Relaxed surfaces of LiGe2AgCl6 (Pa-3)

Miller indices refer to the conventional cell with roughly a = 10.0 Å. A slab's termination, or an adsorbate's site, needn't be the most stable one. Unless it was free, the lattice is the bulk crystal's, which may come from another functional.

A (100) slab (8 Ag, 48 Cl, 16 Ge and 8 Li atoms), relaxed in r2SCAN with the first 56 atoms held:
80
Lattice="10.0227 0 0 0 10.0227 0 0 0 36.5541" pbc="T T F"
Cl 6.463 3.083 11.597
Cl 8.571 8.094 11.597
Ge 8.566 3.555 12.216
Cl 3.083 4.174 12.211
Ge 6.468 8.566 12.216
Cl 1.929 9.185 12.211
Cl 9.185 1.451 12.689
Cl 5.849 6.463 12.689
Cl 4.174 1.451 13.843
Cl 0.837 6.463 13.843
Ge 3.555 3.555 14.315
Cl 8.094 4.174 14.32
Ge 1.456 8.566 14.315
Cl 6.94 9.185 14.32
Cl 1.451 3.083 14.934
Cl 3.56 8.094 14.934
Ag 0 0 15.771
Li 5.011 0 15.771
Li 0 5.011 15.771
Ag 5.011 5.011 15.771
Cl 6.463 1.929 16.609
Cl 8.571 6.94 16.609
Cl 3.083 0.837 17.223
Ge 8.566 1.456 17.228
Cl 1.929 5.849 17.223
Ge 6.468 6.468 17.228
Cl 9.185 3.56 17.7
Cl 5.849 8.571 17.7
Cl 4.174 3.56 18.854
Cl 0.837 8.571 18.854
Cl 8.094 0.837 19.331
Ge 3.555 1.456 19.326
Cl 6.94 5.849 19.331
Ge 1.456 6.468 19.326
Cl 1.451 1.929 19.946
Cl 3.56 6.94 19.946
Li 0 0 20.783
Ag 5.011 0 20.783
Ag 0 5.011 20.783
Li 5.011 5.011 20.783
Cl 6.463 3.083 21.62
Cl 8.571 8.094 21.62
Ge 8.566 3.555 22.239
Cl 3.083 4.174 22.234
Ge 6.468 8.566 22.239
Cl 1.929 9.185 22.234
Cl 9.185 1.451 22.711
Cl 5.849 6.463 22.711
Cl 4.174 1.451 23.865
Cl 0.837 6.463 23.865
Ge 3.555 3.555 24.338
Cl 8.094 4.174 24.343
Ge 1.456 8.566 24.338
Cl 6.94 9.185 24.343
Cl 1.451 3.083 24.957
Cl 3.56 8.094 24.957
Cl 3.354 0.67 7.353
Cl 1.657 5.681 7.353
Cl 4.239 3.492 8.915
Cl 0.773 8.503 8.915
Ge 3.524 1.404 9.375
Ge 1.488 6.415 9.375
Cl 1.331 1.952 9.823
Cl 3.68 6.964 9.823
Li 4.845 4.997 10.767
Li 0.166 10.008 10.767
Ag 0.31 4.991 11.091
Ag 4.701 10.003 11.091
Ag 5.321 4.991 25.463
Ag 9.713 10.003 25.463
Li 9.857 4.997 25.787
Li 5.177 10.008 25.787
Cl 6.343 1.952 26.731
Cl 8.691 6.964 26.731
Ge 8.535 1.404 27.179
Ge 6.499 6.415 27.179
Cl 9.25 3.492 27.639
Cl 5.784 8.503 27.639
Cl 8.366 0.67 29.201
Cl 6.669 5.681 29.201

A (111) slab (8 Ag, 48 Cl, 16 Ge and 8 Li atoms), relaxed in r2SCAN with the first 30 atoms held:
80
Lattice="14.1743 0 0 7.0871 12.2753 0 0 0 27.4912" pbc="T T F"
Ge 9.147 1.189 11.693
Ge 3.544 3.759 11.693
Ge 8.571 7.327 11.693
Cl 5.469 2.768 12.277
Cl 9.043 3.352 12.277
Cl 6.75 6.155 12.277
Cl 14.946 6.406 12.987
Cl 12.249 8.404 12.987
Cl 15.328 9.741 12.987
Ge 0 0 13.375
Cl 10.196 0.463 13.538
Cl 2.39 3.213 13.538
Cl 8.675 8.599 13.538
Li 7.087 4.092 13.746
Li 14.174 4.092 13.746
Li 10.631 10.229 13.746
Li 17.718 10.229 13.746
Cl 11.784 4.97 13.953
Cl 18.152 7.72 13.953
Cl 12.586 11.86 13.953
Ge 14.174 8.184 14.116
Cl 13.402 1.778 14.505
Cl 20.108 10.718 14.505
Cl 9.012 12.055 14.505
Cl 7.425 2.028 15.214
Cl 5.131 4.831 15.214
Cl 8.705 5.416 15.214
Ge 5.603 0.857 15.798
Ge 10.631 4.424 15.798
Ge 5.027 6.994 15.798
Cl 1.021 1.661 6.951
Cl 8.153 10.548 7.396
Li 5.929 9.926 7.542
Cl 19.436 12.125 7.595
Cl 12.232 3.867 8.282
Cl 18.776 8.155 8.268
Cl 11.478 12.116 8.303
Ge 0.299 0.196 8.371
Li 14.112 8.193 9.207
Cl 15.906 9.625 9.284
Cl 12.005 8.994 9.412
Cl 14.559 5.981 9.451
Ge 12.605 4.917 10.133
Ge 12.149 11.185 10.139
Ge 17.613 8.41 10.201
Cl 10.776 1.306 10.279
Cl 2.792 2.265 10.276
Cl 7.658 8.705 10.278
Ag 0.595 0.394 10.887
Cl 18.622 10.133 11.175
Cl 13.696 3.328 11.343
Cl 10.205 11.075 11.335
Ag 10.764 6.102 11.407
Ag 14.099 12.144 11.441
Ag 17.429 6.252 11.496
Cl 16.933 10.295 16.106
Ag 11.137 1.952 16.238
Cl 14.654 4.724 16.203
Ag 3.226 1.626 16.276
Ag 6.626 8.881 16.439
Cl 10.887 9.322 16.434
Ag 14.583 8.929 16.6
Cl 17.314 6.849 17.045
Cl 13.664 11.697 17.148
Ge 15.496 2.952 17.317
Cl 11.462 5.832 17.285
Ge 8.827 9.728 17.419
Ge 17.912 11.98 17.395
Cl 13.586 2.127 18.07
Cl 19.615 10.682 18.139
Cl 9.29 11.757 18.166
Li 11.246 7.876 18.428
Li 16.738 6.144 19.194
Ge 14.408 8.798 19.158
Cl 16.661 11.853 19.16
Cl 16.102 3.953 19.295
Cl 9.249 8.588 19.335
Cl 12.956 7.211 19.898
Cl 16.204 8.053 20.353
Cl 13.735 10.396 20.459

A (110) slab (8 Ag, 48 Cl, 16 Ge and 8 Li atoms), relaxed in r2SCAN with the first 52 atoms held:
80
Lattice="10.0227 0 0 0 14.1743 0 0 0 32.7929" pbc="T T F"
Cl 1.929 5.469 11.515
Cl 1.451 9.043 11.853
Cl 4.174 10.968 12.235
Ge 1.456 3.544 12.565
Cl 3.56 2.772 12.669
Cl 1.929 13.74 12.699
Cl 8.571 0.772 13.037
Cl 6.94 3.978 13.006
Ge 6.468 0 13.141
Cl 9.185 6.75 13.471
Cl 6.463 8.675 13.853
Cl 6.94 12.249 14.19
Cl 4.174 5.934 14.287
Ag 0 3.544 14.625
Li 5.011 3.544 14.625
Ge 8.566 8.571 14.625
Ag 0 10.631 14.625
Li 5.011 10.631 14.625
Ge 1.456 12.69 14.625
Cl 5.849 1.154 14.962
Cl 3.083 9.012 15.059
Cl 3.56 12.586 15.396
Cl 0.837 0.338 15.778
Ge 3.555 7.087 16.109
Cl 3.083 3.109 16.243
Cl 1.451 6.315 16.212
Cl 8.094 7.521 16.55
Cl 6.463 4.315 16.58
Ge 8.566 3.544 16.684
Cl 5.849 10.293 17.015
Cl 8.571 12.218 17.396
Cl 8.094 1.618 17.734
Cl 0.837 9.477 17.831
Li 0 0 18.168
Ag 5.011 0 18.168
Ge 3.555 2.06 18.168
Li 0 7.087 18.168
Ag 5.011 7.087 18.168
Ge 6.468 12.115 18.168
Cl 9.185 4.697 18.506
Cl 1.929 12.556 18.602
Cl 1.451 1.956 18.94
Cl 4.174 3.881 19.322
Ge 1.456 10.631 19.652
Cl 1.929 6.653 19.786
Cl 3.56 9.859 19.756
Cl 8.571 7.859 20.124
Cl 6.94 11.065 20.094
Ge 6.468 7.087 20.228
Cl 9.185 13.837 20.558
Cl 6.463 1.588 20.94
Cl 6.94 5.162 21.278
Cl 4.229 12.902 7.566
Cl 3.091 1.869 8.041
Ge 3.46 0.023 9.127
Cl 3.399 9.747 9.157
Cl 1.29 13.386 9.258
Cl 5.964 3.412 9.805
Cl 8.469 5.602 10.27
Cl 0.768 2.5 10.734
Li 0.265 0.225 11.092
Ge 6.405 5.101 11.088
Ge 3.639 9.04 11.174
Ag 4.711 0.064 11.301
Li 0.135 7.03 11.333
Ag 4.855 6.947 11.725
Ag 9.867 3.684 21.068
Li 5.146 3.6 21.46
Ag 9.722 10.567 21.492
Ge 8.65 1.591 21.619
Ge 1.394 5.529 21.704
Li 5.276 10.406 21.701
Cl 5.78 8.131 22.059
Cl 3.457 5.029 22.523
Cl 0.952 7.218 22.988
Cl 6.302 11.419 23.535
Cl 8.41 0.883 23.636
Ge 8.471 10.608 23.665
Cl 8.102 8.762 24.752
Cl 9.24 11.903 25.227

A (211) slab (12 Ag, 72 Cl, 24 Ge and 12 Li atoms), relaxed in r2SCAN with the first 76 atoms held:
120
Lattice="14.1743 0 0 0 17.3598 0 0 0 30.6681" pbc="T T F"
Ge 8.571 3.734 11.741
Cl 6.75 2.435 11.902
Cl 1.925 13.041 11.876
Cl 2.39 16.601 12.11
Cl 4.315 6.546 12.33
Cl 13.402 14.925 12.542
Li 0 0 12.598
Li 7.087 0 12.598
Cl 10.293 7.255 12.581
Ag 0 8.68 12.598
Ag 7.087 8.68 12.598
Cl 3.881 10.105 12.616
Cl 0.772 2.435 12.654
Cl 9.859 10.814 12.867
Cl 11.784 0.759 13.087
Cl 12.249 4.319 13.32
Cl 7.425 14.925 13.295
Ge 5.603 13.626 13.455
Cl 1.154 5.579 13.766
Ge 2.06 9.521 13.787
Cl 8.675 4.319 13.905
Cl 3.978 3.352 14.004
Cl 5.131 0.208 14.229
Cl 6.653 11.781 14.181
Ge 0 3.734 14.312
Cl 8.705 0.759 14.424
Li 3.544 5.787 14.644
Li 10.631 5.787 14.644
Ge 10.631 11.944 14.644
Ag 3.544 14.467 14.644
Ag 10.631 14.467 14.644
Ge 10.631 16.989 14.644
Cl 12.556 10.814 14.864
Ge 7.087 7.839 14.977
Cl 1.956 11.365 15.059
Cl 0.434 17.152 15.107
Cl 3.109 8.221 15.285
Cl 12.586 7.255 15.384
Ge 5.027 2.052 15.501
Cl 5.934 5.994 15.523
Ge 1.484 15.307 15.833
Cl 9.012 7.255 15.968
Cl 13.837 14.008 15.994
Cl 9.477 10.814 16.201
Cl 11.402 0.759 16.422
Cl 6.315 9.138 16.634
Cl 3.206 1.468 16.672
Ag 0 2.893 16.69
Ag 7.087 2.893 16.69
Cl 10.968 4.319 16.708
Li 0 11.573 16.69
Li 7.087 11.573 16.69
Cl 7.859 14.008 16.746
Cl 2.772 5.028 16.958
Cl 4.697 12.332 17.179
Cl 0.338 9.138 17.386
Cl 5.162 15.892 17.412
Ge 12.69 7.839 17.547
Ge 9.147 3.734 17.879
Cl 8.241 17.152 17.857
Cl 1.588 15.892 17.996
Cl 11.065 14.925 18.095
Cl 13.74 5.994 18.273
Cl 12.218 11.781 18.321
Ge 7.087 15.307 18.403
Cl 1.618 12.332 18.515
Li 3.544 0 18.736
Li 10.631 0 18.736
Ge 3.544 6.157 18.736
Ag 3.544 8.68 18.736
Ag 10.631 8.68 18.736
Ge 3.544 11.203 18.736
Cl 5.469 5.028 18.956
Ge 0 2.052 19.068
Cl 9.043 5.579 19.151
Cl 7.521 11.365 19.199
Cl 11.966 1.57 7.466
Cl 7.684 8.326 8.505
Cl 2.919 17.021 8.746
Cl 4.457 6.054 8.867
Li 6.729 6.307 8.986
Cl 0.28 3.24 9.101
Cl 5.138 10.333 9.286
Ge 12.57 2.007 9.503
Cl 8.388 11.395 9.642
Cl 11.111 9.012 9.822
Cl 13.583 0.108 10.066
Cl 12.189 5.914 10.15
Ge 7.065 9.686 10.242
Cl 1.549 6.489 10.363
Ge 3.622 0.45 10.643
Ge 3.421 5.262 10.735
Li 10.708 11.22 10.703
Ge 0.07 13.85 10.699
Li 14.15 4.779 10.828
Cl 5.573 16.674 10.761
Li 3.7 11.754 10.932
Cl 7.529 5.619 11.025
Cl 12.981 11.852 11.017
Ag 10.917 2.997 11.107
Cl 5.575 13.096 11.273
Ag 3.518 2.826 11.359
Ge 12.11 7.809 11.418
Cl 10.129 2.371 19.358
Cl 13.013 0.137 19.577
Ge 12.329 13.692 19.559
Cl 1.972 1.437 19.945
Ge 8.567 9.471 19.98
Cl 6.745 8.248 20.155
Ag 5.724 14.216 20.237
Ag 0.327 14.777 20.249
Cl 2.379 5.227 20.308
Cl 4.242 12.198 20.622
Cl 13.455 3.292 20.671
Cl 4.104 16.191 20.859
Cl 10.797 13.251 21.029
Cl 8.891 10.082 22.039
Ge 2.048 15.458 21.951
Cl 1.739 17.176 23.221
Cl 3.008 14.06 23.312
